Relaxed surfaces of GaO (Pnnm)

Miller indices refer to the conventional cell with roughly a = 4.8 Å, b = 8.4 Å, c = 3.0 Å. A slab's termination, or an adsorbate's site, needn't be the most stable one. Unless it was free, the lattice is the bulk crystal's, which may come from another functional.

A (100) slab with H2O added as an adsorbate (16 Ga, 2 H and 17 O atoms), relaxed in r2SCAN with the first 10 atoms held:
35
Lattice="6.149 0 0 0 8.3349 0 0 0 23.5517" pbc="T T F"
O 1.534 6.719 5.62
O 4.61 6.716 5.622
Ga 3.071 7.018 6.444
Ga 6.146 7.021 6.447
Ga 3.07 0.886 7.688
Ga 6.145 0.889 7.686
O 3.072 5.918 8.048
O 6.147 5.919 8.048
O 1.532 1.776 8.362
O 4.606 1.777 8.362
Ga 1.535 5.393 8.97
Ga 4.61 5.398 8.969
Ga 4.608 3.108 9.749
Ga 1.535 3.109 9.759
O 1.536 6.669 10.403
O 4.61 6.675 10.406
O 3.077 2.535 10.686
O 6.142 2.538 10.685
Ga 0.001 7.247 11.338
Ga 3.068 7.247 11.34
Ga 0.013 1.228 12.076
Ga 3.056 1.226 12.08
O 3.094 5.953 12.771
O 6.119 5.959 12.777
O 4.61 1.688 13.001
O 1.533 1.807 12.992
Ga 4.607 4.99 13.35
Ga 1.533 5.303 13.67
Ga 4.61 2.791 14.591
Ga 1.536 2.955 14.591
O 1.524 7.129 14.844
H 0.751 7.699 14.951
H 2.287 7.668 15.094
O 0.014 2.433 15.385
O 3.057 2.428 15.383

A (100) slab with H2O added as an adsorbate (16 Ga, 2 H and 17 O atoms), relaxed in r2SCAN with the first 10 atoms held:
35
Lattice="6.149 0 0 0 8.3349 0 0 0 23.5517" pbc="T T F"
O 1.534 6.719 5.62
O 4.61 6.716 5.622
Ga 3.071 7.018 6.444
Ga 6.146 7.021 6.447
Ga 3.07 0.886 7.688
Ga 6.145 0.889 7.686
O 3.072 5.918 8.048
O 6.147 5.919 8.048
O 1.532 1.776 8.362
O 4.606 1.777 8.362
Ga 1.534 5.403 8.972
Ga 4.611 5.411 8.968
Ga 1.533 3.109 9.773
Ga 4.611 3.107 9.752
O 1.53 6.761 10.326
O 4.616 6.769 10.326
O 3.081 2.533 10.7
O 6.138 2.53 10.707
Ga 0.002 7.268 11.305
Ga 3.069 7.273 11.285
Ga 0.021 1.219 12.108
Ga 3.047 1.222 12.094
O 3.094 5.843 12.549
O 6.119 5.88 12.627
O 4.601 1.688 13.044
O 1.539 1.86 13.01
Ga 4.597 5.027 13.201
Ga 1.573 5.505 13.694
Ga 1.455 3.172 14.423
Ga 4.687 2.947 14.457
O 1.782 7.052 14.637
H 1.062 7.258 15.239
O 0.025 2.601 15.374
O 3.056 2.607 15.368
H 2.975 1.716 15.732

A (100) slab with NH3 added as an adsorbate (16 Ga, 3 H, 1 N and 16 O atoms), relaxed in r2SCAN with the first 10 atoms held:
36
Lattice="6.149 0 0 0 8.3349 0 0 0 23.5517" pbc="T T F"
O 1.534 6.719 5.62
O 4.61 6.716 5.622
Ga 3.071 7.018 6.444
Ga 6.146 7.021 6.447
Ga 3.07 0.886 7.688
Ga 6.145 0.889 7.686
O 3.072 5.918 8.048
O 6.147 5.919 8.048
O 1.532 1.776 8.362
O 4.606 1.777 8.362
Ga 1.535 5.403 8.972
Ga 4.611 5.403 8.966
Ga 4.612 3.108 9.749
Ga 1.535 3.114 9.763
O 1.53 6.733 10.35
O 4.611 6.721 10.364
O 3.079 2.536 10.689
O 6.143 2.533 10.697
Ga -0.001 7.249 11.322
Ga 3.065 7.25 11.315
Ga 0.017 1.221 12.086
Ga 3.056 1.221 12.071
O 3.072 5.895 12.654
O 6.123 5.925 12.703
O 4.602 1.714 13.015
O 1.543 1.814 13.01
Ga 4.59 5.079 13.286
Ga 1.543 5.519 13.829
Ga 1.467 3.144 14.417
Ga 4.694 2.942 14.459
H 0.955 7.678 14.893
N 1.638 6.942 15.045
O 0.034 2.534 15.347
O 3.067 2.557 15.361
H 3.001 1.657 15.708
H 1.537 6.658 16.013

A (100) slab with NH3 added as an adsorbate (16 Ga, 3 H, 1 N and 16 O atoms), relaxed in r2SCAN with the first 10 atoms held:
36
Lattice="6.149 0 0 0 8.3349 0 0 0 23.5517" pbc="T T F"
O 1.534 6.719 5.62
O 4.61 6.716 5.622
Ga 3.071 7.018 6.444
Ga 6.146 7.021 6.447
Ga 3.07 0.886 7.688
Ga 6.145 0.889 7.686
O 3.072 5.918 8.048
O 6.147 5.919 8.048
O 1.532 1.776 8.362
O 4.606 1.777 8.362
Ga 1.535 5.394 8.969
Ga 4.61 5.398 8.967
Ga 4.61 3.108 9.748
Ga 1.535 3.11 9.759
O 1.536 6.681 10.389
O 4.61 6.68 10.397
O 3.077 2.541 10.691
O 6.144 2.54 10.691
Ga 0.001 7.253 11.33
Ga 3.068 7.254 11.33
Ga 0.011 1.232 12.082
Ga 3.061 1.232 12.081
O 3.09 5.972 12.766
O 6.121 5.968 12.764
O 4.61 1.695 13.015
O 1.535 1.781 13.012
Ga 4.605 4.995 13.313
Ga 1.532 5.342 13.711
Ga 4.61 2.815 14.594
Ga 1.536 2.99 14.569
H 0.719 7.639 14.874
H 2.337 7.638 14.874
N 1.528 7.038 15.025
O 0.017 2.491 15.399
O 3.054 2.487 15.398
H 1.527 6.794 16.011

A (100) slab (16 Ga and 16 O atoms), relaxed in r2SCAN with the first 10 atoms held:
32
Lattice="6.149 0 0 0 8.3349 0 0 0 23.5517" pbc="T T F"
O 1.534 6.719 5.62
O 4.61 6.716 5.622
Ga 3.071 7.018 6.444
Ga 6.146 7.021 6.447
Ga 3.07 0.886 7.688
Ga 6.145 0.889 7.686
O 3.072 5.918 8.048
O 6.147 5.919 8.048
O 1.532 1.776 8.362
O 4.606 1.777 8.362
Ga 1.535 5.399 8.968
Ga 4.61 5.399 8.967
Ga 1.535 3.108 9.757
Ga 4.61 3.108 9.757
O 1.536 6.711 10.367
O 4.61 6.712 10.366
O 3.073 2.546 10.7
O 6.148 2.546 10.7
Ga 3.073 7.277 11.308
Ga 6.147 7.277 11.308
Ga 3.073 1.233 12.1
Ga 6.147 1.233 12.099
O 3.07 5.945 12.703
O 6.143 5.945 12.703
O 1.535 1.75 13.021
O 4.61 1.751 13.021
Ga 1.533 5.054 13.379
Ga 4.607 5.057 13.376
Ga 1.534 2.852 14.623
Ga 4.609 2.858 14.62
O 3.072 2.555 15.446
O 6.145 2.555 15.447
